Relaxed structures: P63/mmc Ti3SiC2(0001) on Fm-3m Cu(111)

9 cells of Ti3SiC2(0001) on 13 of Cu(111), with [2-1-10] along [3-41]; the film is strained by −1.1% and −1.1% in the plane and +0.7% along its normal. The learned potential PET-MAD placed the film on the substrate, for up to three pairs of terminations. DFT then relaxed up to 6 Å on each side of the interface, with the rest of the substrate held and the rest of the film rigid, and the same atoms of each slab alone.

The interface (36 C, 78 Cu, 18 Si and 54 Ti atoms), relaxed in r2SCAN+rVV10:
186
Lattice="-2.5239 8.7432 0 -6.3098 -6.5574 0 0 0 43.2" pbc="T T F"
Cu -6.309 -3.648 7.47
Cu -3.785 -3.648 7.47
Cu -7.571 -1.462 7.47
Cu -5.047 -1.462 7.47
Cu -2.523 -1.462 7.47
Cu -6.309 0.724 7.47
Cu -3.785 0.724 7.47
Cu -1.261 0.724 7.47
Cu -7.571 2.909 7.47
Cu -5.047 2.909 7.47
Cu -2.523 2.909 7.47
Cu -3.785 5.095 7.47
Cu -2.523 7.281 7.47
Cu -6.31 -5.106 9.497
Cu -5.048 -2.92 9.497
Cu -6.31 -0.734 9.497
Cu -3.786 -0.734 9.497
Cu -1.262 -0.734 9.497
Cu -7.572 1.452 9.497
Cu -5.048 1.452 9.497
Cu -2.524 1.452 9.497
Cu -6.31 3.638 9.497
Cu -3.786 3.638 9.497
Cu -1.262 3.638 9.497
Cu -5.048 5.823 9.497
Cu -2.524 5.823 9.497
Cu -5.043 -4.369 11.53
Cu -6.305 -2.184 11.53
Cu -3.781 -2.184 11.53
Cu -7.567 0.002 11.53
Cu -5.043 0.002 11.53
Cu -2.519 0.002 11.53
Cu -8.829 2.188 11.53
Cu -6.305 2.188 11.53
Cu -3.781 2.188 11.53
Cu -1.257 2.188 11.53
Cu -5.043 4.374 11.53
Cu -2.519 4.374 11.53
Cu -3.781 6.559 11.53
Cu -6.309 -3.63 13.577
Cu -3.794 -3.64 13.574
Cu -7.564 -1.452 13.571
Cu -2.535 -1.45 13.558
Cu -5.061 -1.448 13.58
Cu -6.305 0.745 13.598
Cu -3.788 0.738 13.596
Cu -1.261 0.748 13.567
Cu -7.565 2.936 13.581
Cu -5.041 2.921 13.601
Cu -2.514 2.915 13.584
Cu -3.78 5.099 13.563
Cu -2.517 7.306 13.558
Cu -6.314 -5.055 15.626
Cu -5.062 -2.903 15.63
Cu -3.838 -0.741 15.616
Cu -1.289 -0.694 15.552
Cu -7.581 1.539 15.621
Cu -3.73 3.638 15.631
Cu -1.241 3.659 15.635
Cu -5.045 5.818 15.562
Cu -2.501 5.86 15.561
Cu -6.339 -0.694 15.654
Cu -2.526 1.45 15.652
Cu -5.053 1.479 15.681
Cu -6.286 3.682 15.658
Cu -3.777 6.588 17.51
Cu -5.082 -4.396 17.731
Cu -3.736 -2.371 17.661
Cu -6.242 -2.157 17.739
Cu -2.678 -0.145 17.671
Cu -0.213 0.099 17.653
Cu -7.64 0.231 17.677
Cu -1.322 2.253 17.73
Cu -4.83 4.358 17.694
Cu -2.356 4.538 17.677
Cu -5.136 -0.006 17.761
Cu -3.748 2.143 17.773
Cu -6.314 2.301 17.767
Ti -6.364 -3.649 19.968
Ti -4.27 -1.434 19.954
Ti -7.186 -0.746 19.956
Ti -2.155 0.749 19.959
Ti -5.1 1.456 19.962
Ti -8.016 2.179 19.956
Ti -3.015 3.615 19.958
Ti -5.96 4.355 19.955
Ti -3.841 6.548 19.956
C -5.105 -4.869 21.046
C -3.002 -2.678 21.021
C -5.939 -1.953 21.045
C -0.891 -0.495 21.019
C -3.833 0.24 21.046
C -6.782 0.955 21.046
C -1.738 2.425 21.049
C -4.688 3.151 21.049
C -2.58 5.33 21.022
Ti -4.679 -3.164 22.343
Ti -2.576 -0.979 22.34
Ti -5.52 -0.25 22.348
Ti -0.473 1.203 22.344
Ti -6.364 2.661 22.349
Ti -1.318 4.121 22.345
Ti -4.263 4.849 22.341
Ti -2.157 7.031 22.34
Ti -3.421 1.936 22.35
C -6.363 -3.652 23.62
C -4.258 -1.466 23.619
C -7.205 -0.739 23.619
C -2.156 0.719 23.62
C -5.102 1.448 23.622
C -8.047 2.175 23.619
C -2.999 3.636 23.62
C -5.943 4.363 23.619
C -3.839 6.548 23.616
Ti -5.102 -4.869 24.73
Ti -2.998 -2.683 24.73
Ti -5.943 -1.954 24.73
Ti -0.895 -0.497 24.73
Ti -3.84 0.232 24.73
Ti -6.784 0.96 24.73
Ti -1.736 2.417 24.73
Ti -4.681 3.146 24.73
Ti -2.578 5.332 24.73
Si -4.68 -3.166 26.767
Si -2.576 -0.98 26.767
Si -5.521 -0.252 26.767
Si -0.473 1.205 26.767
Si -3.418 1.934 26.767
Si -6.362 2.663 26.767
Si -1.314 4.12 26.767
Si -4.259 4.848 26.767
Si -2.156 7.034 26.767
Ti -5.101 -4.864 28.805
Ti -2.998 -2.679 28.805
Ti -5.942 -1.95 28.805
Ti -0.894 -0.493 28.805
Ti -3.839 0.236 28.805
Ti -6.784 0.964 28.805
Ti -1.736 2.421 28.805
Ti -4.68 3.15 28.805
Ti -2.577 5.336 28.805
C -6.363 -3.651 29.925
C -4.259 -1.465 29.925
C -7.204 -0.736 29.925
C -2.156 0.721 29.925
C -5.101 1.45 29.925
C -8.045 2.178 29.925
C -2.997 3.635 29.925
C -5.942 4.364 29.925
C -3.839 6.55 29.925
Ti -4.68 -3.165 31.218
Ti -2.577 -0.979 31.218
Ti -5.521 -0.25 31.218
Ti -0.474 1.207 31.218
Ti -3.418 1.936 31.218
Ti -6.363 2.664 31.218
Ti -1.315 4.121 31.218
Ti -4.26 4.85 31.218
Ti -2.156 7.036 31.218
C -5.1 -4.865 32.5
C -2.996 -2.68 32.5
C -5.941 -1.951 32.5
C -0.893 -0.494 32.5
C -3.838 0.235 32.5
C -6.782 0.963 32.5
C -1.734 2.42 32.5
C -4.679 3.149 32.5
C -2.576 5.335 32.5
Ti -6.361 -3.65 33.631
Ti -4.258 -1.464 33.631
Ti -7.202 -0.736 33.631
Ti -2.154 0.722 33.631
Ti -5.099 1.45 33.631
Ti -8.044 2.179 33.631
Ti -2.996 3.636 33.631
Ti -5.94 4.365 33.631
Ti -3.837 6.55 33.631
Si -4.676 -3.162 35.75
Si -2.573 -0.976 35.75
Si -5.518 -0.248 35.75
Si -0.47 1.209 35.75
Si -3.414 1.938 35.75
Si -6.359 2.667 35.75
Si -1.311 4.124 35.75
Si -4.256 4.852 35.75
Si -2.152 7.038 35.75

The strained slab of P63/mmc Ti3SiC2(0001) alone (36 C, 18 Si and 54 Ti atoms), relaxed in r2SCAN+rVV10:
108
Lattice="-2.5239 8.7432 0 -6.3098 -6.5574 0 0 0 30.24" pbc="T T F"
Ti -6.36 -3.651 7.243
Ti -4.256 -1.465 7.243
Ti -7.201 -0.737 7.243
Ti -2.153 0.72 7.243
Ti -5.098 1.449 7.243
Ti -8.042 2.178 7.243
Ti -2.994 3.635 7.243
Ti -5.939 4.363 7.243
Ti -3.836 6.549 7.243
C -5.099 -4.87 8.292
C -2.996 -2.684 8.292
C -5.94 -1.955 8.292
C -0.892 -0.498 8.292
C -3.837 0.23 8.292
C -6.781 0.959 8.292
C -1.734 2.416 8.292
C -4.678 3.145 8.292
C -2.575 5.33 8.292
Ti -4.678 -3.169 9.622
Ti -2.575 -0.983 9.622
Ti -5.519 -0.254 9.622
Ti -0.471 1.203 9.622
Ti -3.416 1.931 9.622
Ti -6.361 2.66 9.622
Ti -1.313 4.117 9.622
Ti -4.257 4.846 9.622
Ti -2.154 7.032 9.622
C -6.36 -3.654 10.893
C -4.257 -1.468 10.893
C -7.202 -0.74 10.893
C -2.154 0.718 10.893
C -5.098 1.446 10.893
C -8.043 2.175 10.893
C -2.995 3.632 10.893
C -5.94 4.36 10.893
C -3.837 6.546 10.893
Ti -5.099 -4.87 12.003
Ti -2.996 -2.684 12.003
Ti -5.94 -1.955 12.003
Ti -0.892 -0.498 12.003
Ti -3.837 0.231 12.003
Ti -6.781 0.959 12.003
Ti -1.734 2.416 12.003
Ti -4.678 3.145 12.003
Ti -2.575 5.331 12.003
Si -4.677 -3.167 14.041
Si -2.574 -0.981 14.041
Si -5.518 -0.253 14.041
Si -0.47 1.204 14.041
Si -3.415 1.933 14.041
Si -6.359 2.662 14.041
Si -1.312 4.119 14.041
Si -4.256 4.848 14.041
Si -2.153 7.033 14.041
Ti -5.098 -4.865 16.079
Ti -2.995 -2.68 16.079
Ti -5.939 -1.951 16.079
Ti -0.891 -0.494 16.079
Ti -3.836 0.235 16.079
Ti -6.781 0.963 16.079
Ti -1.733 2.42 16.079
Ti -4.678 3.149 16.079
Ti -2.574 5.335 16.079
C -6.36 -3.651 17.198
C -4.256 -1.466 17.198
C -7.201 -0.737 17.198
C -2.153 0.72 17.198
C -5.098 1.449 17.198
C -8.042 2.177 17.198
C -2.995 3.634 17.198
C -5.939 4.363 17.198
C -3.836 6.549 17.198
Ti -4.677 -3.166 18.491
Ti -2.574 -0.98 18.491
Ti -5.519 -0.251 18.491
Ti -0.471 1.206 18.491
Ti -3.415 1.935 18.491
Ti -6.36 2.663 18.491
Ti -1.312 4.12 18.491
Ti -4.257 4.849 18.491
Ti -2.153 7.035 18.491
C -5.097 -4.867 19.773
C -2.994 -2.681 19.773
C -5.938 -1.952 19.773
C -0.89 -0.495 19.773
C -3.835 0.234 19.773
C -6.779 0.962 19.773
C -1.732 2.419 19.773
C -4.676 3.148 19.773
C -2.573 5.334 19.773
Ti -6.358 -3.651 20.904
Ti -4.255 -1.465 20.904
Ti -7.199 -0.737 20.904
Ti -2.152 0.721 20.904
Ti -5.096 1.449 20.904
Ti -8.041 2.178 20.904
Ti -2.993 3.635 20.904
Ti -5.938 4.364 20.904
Ti -3.834 6.549 20.904
Si -4.674 -3.163 23.023
Si -2.57 -0.977 23.023
Si -5.515 -0.249 23.023
Si -0.467 1.208 23.023
Si -3.412 1.937 23.023
Si -6.356 2.666 23.023
Si -1.308 4.123 23.023
Si -4.253 4.851 23.023
Si -2.15 7.037 23.023

The interface (36 C, 78 Cu, 18 Si and 54 Ti atoms), relaxed in r2SCAN+rVV10:
186
Lattice="-2.5239 8.7432 0 -6.3098 -6.5574 0 0 0 40.96" pbc="T T F"
Cu -6.309 -3.648 6.534
Cu -3.785 -3.648 6.534
Cu -7.571 -1.462 6.534
Cu -5.047 -1.462 6.534
Cu -2.523 -1.462 6.534
Cu -6.309 0.724 6.534
Cu -3.785 0.724 6.534
Cu -1.261 0.724 6.534
Cu -7.571 2.909 6.534
Cu -5.047 2.909 6.534
Cu -2.523 2.909 6.534
Cu -3.785 5.095 6.534
Cu -2.523 7.281 6.534
Cu -6.31 -5.106 8.561
Cu -5.048 -2.92 8.561
Cu -6.31 -0.734 8.561
Cu -3.786 -0.734 8.561
Cu -1.262 -0.734 8.561
Cu -7.572 1.452 8.561
Cu -5.048 1.452 8.561
Cu -2.524 1.452 8.561
Cu -6.31 3.638 8.561
Cu -3.786 3.638 8.561
Cu -1.262 3.638 8.561
Cu -5.048 5.823 8.561
Cu -2.524 5.823 8.561
Cu -5.043 -4.369 10.594
Cu -6.305 -2.184 10.594
Cu -3.781 -2.184 10.594
Cu -7.567 0.002 10.594
Cu -5.043 0.002 10.594
Cu -2.519 0.002 10.594
Cu -8.829 2.188 10.594
Cu -6.305 2.188 10.594
Cu -3.781 2.188 10.594
Cu -1.257 2.188 10.594
Cu -5.043 4.374 10.594
Cu -2.519 4.374 10.594
Cu -3.781 6.559 10.594
Cu -5.055 -1.457 12.647
Cu -2.519 -1.449 12.633
Cu -6.312 0.732 12.636
Cu -3.782 0.743 12.634
Cu -7.577 2.936 12.649
Cu -5.059 2.934 12.634
Cu -2.518 2.927 12.648
Cu -3.786 5.118 12.632
Cu -2.523 7.293 12.633
Cu -6.311 -3.635 12.672
Cu -3.791 -3.621 12.654
Cu -7.577 -1.455 12.652
Cu -1.254 0.737 12.654
Cu -6.307 -0.734 14.689
Cu -3.779 -0.704 14.653
Cu -1.257 -0.72 14.694
Cu -7.568 1.478 14.658
Cu -5.045 1.482 14.653
Cu -2.498 1.491 14.687
Cu -6.33 3.686 14.696
Cu -3.787 3.67 14.654
Cu -1.25 3.665 14.75
Cu -5.038 5.855 14.689
Cu -2.527 5.855 14.689
Cu -6.315 -5.072 14.755
Cu -5.055 -2.9 14.75
Cu -3.773 -2.156 16.73
Cu -7.539 0.047 16.709
Cu -5.047 0.04 16.677
Cu -2.552 0.035 16.71
Cu -8.828 2.186 16.74
Cu -6.288 2.205 16.679
Cu -3.792 2.2 16.676
Cu -5.041 4.359 16.713
Cu -2.536 4.404 16.73
Cu -5.047 -4.384 16.949
Cu -6.278 -2.143 16.935
Cu -1.291 2.23 16.94
Cu -3.785 6.573 16.88
Si -2.63 -1.19 18.723
Si -6.129 -0.376 18.703
Si -2.926 1.441 18.698
Si -6.078 3.352 18.7
Si -3.925 4.891 18.731
Si -2.198 7.297 18.737
Si -6.539 -5.394 18.794
Si -4.654 -2.911 18.796
Si -1.426 4.014 18.797
Ti -5.022 -4.818 20.828
Ti -2.936 -2.685 20.817
Ti -5.925 -1.95 20.834
Ti -0.845 -0.481 20.824
Ti -3.788 0.206 20.8
Ti -6.741 0.993 20.806
Ti -1.649 2.397 20.831
Ti -4.582 3.165 20.796
Ti -2.504 5.35 20.826
C -6.299 -3.639 21.945
C -4.204 -1.462 21.92
C -7.144 -0.7 21.932
C -2.111 0.72 21.93
C -5.035 1.465 21.876
C -7.984 2.204 21.916
C -2.923 3.646 21.918
C -5.855 4.369 21.927
C -3.775 6.562 21.925
Ti -4.615 -3.152 23.22
Ti -2.519 -0.972 23.213
Ti -5.458 -0.235 23.209
Ti -0.409 1.219 23.22
Ti -3.356 1.943 23.205
Ti -6.292 2.678 23.208
Ti -1.252 4.133 23.222
Ti -4.189 4.86 23.214
Ti -2.094 7.058 23.217
C -5.036 -4.852 24.492
C -2.933 -2.666 24.492
C -5.878 -1.937 24.492
C -0.83 -0.48 24.492
C -3.774 0.249 24.492
C -6.719 0.977 24.492
C -1.671 2.434 24.492
C -4.616 3.163 24.492
C -2.512 5.349 24.492
Ti -6.298 -3.637 25.611
Ti -4.195 -1.451 25.611
Ti -7.139 -0.723 25.611
Ti -2.092 0.734 25.611
Ti -5.036 1.463 25.611
Ti -7.981 2.192 25.611
Ti -2.933 3.649 25.611
Ti -5.877 4.377 25.611
Ti -3.774 6.563 25.611
Si -4.615 -3.153 27.649
Si -2.511 -0.968 27.649
Si -5.456 -0.239 27.649
Si -0.408 1.218 27.649
Si -3.353 1.947 27.649
Si -6.297 2.675 27.649
Si -1.249 4.133 27.649
Si -4.194 4.861 27.649
Si -2.091 7.047 27.649
Ti -6.299 -3.64 29.687
Ti -4.195 -1.455 29.687
Ti -7.14 -0.726 29.687
Ti -2.092 0.731 29.687
Ti -5.037 1.46 29.687
Ti -7.981 2.188 29.687
Ti -2.933 3.646 29.687
Ti -5.878 4.374 29.687
Ti -3.775 6.56 29.687
C -5.037 -4.856 30.797
C -2.934 -2.67 30.797
C -5.878 -1.942 30.797
C -0.83 -0.484 30.797
C -3.775 0.244 30.797
C -6.719 0.973 30.797
C -1.671 2.43 30.797
C -4.616 3.159 30.797
C -2.513 5.344 30.797
Ti -4.618 -3.154 32.082
Ti -2.515 -0.968 32.082
Ti -5.46 -0.24 32.082
Ti -0.412 1.217 32.082
Ti -3.356 1.946 32.082
Ti -6.301 2.675 32.082
Ti -1.253 4.132 32.082
Ti -4.198 4.86 32.082
Ti -2.094 7.046 32.082
C -6.3 -3.643 33.398
C -4.197 -1.457 33.398
C -7.141 -0.728 33.398
C -2.093 0.729 33.398
C -5.038 1.457 33.398
C -7.982 2.186 33.398
C -2.934 3.643 33.398
C -5.879 4.372 33.398
C -3.776 6.558 33.398
Ti -5.039 -4.856 34.472
Ti -2.936 -2.67 34.472
Ti -5.88 -1.941 34.472
Ti -0.832 -0.484 34.472
Ti -3.777 0.245 34.472
Ti -6.721 0.973 34.472
Ti -1.673 2.43 34.472
Ti -4.618 3.159 34.472
Ti -2.515 5.345 34.472

The strained slab of P63/mmc Ti3SiC2(0001) alone (36 C, 18 Si and 54 Ti atoms), relaxed in r2SCAN+rVV10:
108
Lattice="-2.5239 8.7432 0 -6.3098 -6.5574 0 0 0 30.24" pbc="T T F"
Si -4.77 -0.576 7.174
Si -4.325 1.8 7.155
Si -2.847 3.626 7.215
Si -4.357 5.502 7.233
Si -4.186 -3.629 7.34
Si -2.412 -0.91 7.322
Si -0.859 0.914 7.296
Si -6.418 2.755 7.29
Si -8.215 1.266 7.377
Ti -5.05 -4.911 9.434
Ti -5.799 -1.946 9.351
Ti -6.679 0.99 9.426
Ti -1.677 2.422 9.413
Ti -4.632 3.19 9.444
Ti -2.543 5.34 9.388
Ti -2.923 -2.654 9.514
Ti -0.841 -0.493 9.522
Ti -3.72 0.246 9.454
C -7.115 -0.74 10.44
C -6.301 -3.631 10.468
C -4.206 -1.446 10.537
C -5.015 1.473 10.536
C -2.925 3.661 10.532
C -2.075 0.757 10.572
C -7.961 2.168 10.575
C -5.889 4.376 10.57
C -3.752 6.536 10.568
Ti -4.62 -3.159 11.831
Ti -5.449 -0.237 11.816
Ti -0.4 1.222 11.84
Ti -3.342 1.961 11.832
Ti -6.291 2.675 11.832
Ti -1.236 4.138 11.796
Ti -4.186 4.857 11.842
Ti -2.072 7.031 11.831
Ti -2.506 -0.966 11.86
C -5.027 -4.853 13.107
C -2.924 -2.667 13.107
C -5.868 -1.938 13.107
C -0.821 -0.481 13.107
C -3.765 0.248 13.107
C -6.71 0.976 13.107
C -1.662 2.433 13.107
C -4.606 3.162 13.107
C -2.503 5.348 13.107
Ti -6.289 -3.638 14.226
Ti -4.186 -1.452 14.226
Ti -7.13 -0.724 14.226
Ti -2.082 0.733 14.226
Ti -5.027 1.462 14.226
Ti -7.971 2.191 14.226
Ti -2.924 3.648 14.226
Ti -5.868 4.376 14.226
Ti -3.765 6.562 14.226
Si -4.605 -3.154 16.264
Si -2.502 -0.969 16.264
Si -5.447 -0.24 16.264
Si -0.399 1.217 16.264
Si -3.343 1.946 16.264
Si -6.288 2.675 16.264
Si -1.24 4.132 16.264
Si -4.185 4.86 16.264
Si -2.081 7.046 16.264
Ti -6.289 -3.641 18.302
Ti -4.186 -1.456 18.302
Ti -7.131 -0.727 18.302
Ti -2.083 0.73 18.302
Ti -5.027 1.459 18.302
Ti -7.972 2.187 18.302
Ti -2.924 3.645 18.302
Ti -5.869 4.373 18.302
Ti -3.765 6.559 18.302
C -5.027 -4.857 19.412
C -2.924 -2.671 19.412
C -5.869 -1.943 19.412
C -0.821 -0.485 19.412
C -3.765 0.243 19.412
C -6.71 0.972 19.412
C -1.662 2.429 19.412
C -4.607 3.158 19.412
C -2.504 5.343 19.412
Ti -4.609 -3.155 20.697
Ti -2.506 -0.969 20.697
Ti -5.45 -0.241 20.697
Ti -0.402 1.216 20.697
Ti -3.347 1.945 20.697
Ti -6.292 2.674 20.697
Ti -1.244 4.131 20.697
Ti -4.188 4.859 20.697
Ti -2.085 7.045 20.697
C -6.29 -3.644 22.013
C -4.187 -1.458 22.013
C -7.132 -0.729 22.013
C -2.084 0.728 22.013
C -5.029 1.456 22.013
C -7.973 2.185 22.013
C -2.925 3.642 22.013
C -5.87 4.371 22.013
C -3.767 6.557 22.013
Ti -5.029 -4.856 23.087
Ti -2.926 -2.671 23.087
Ti -5.871 -1.942 23.087
Ti -0.823 -0.485 23.087
Ti -3.768 0.244 23.087
Ti -6.712 0.972 23.087
Ti -1.664 2.429 23.087
Ti -4.609 3.158 23.087
Ti -2.506 5.344 23.087
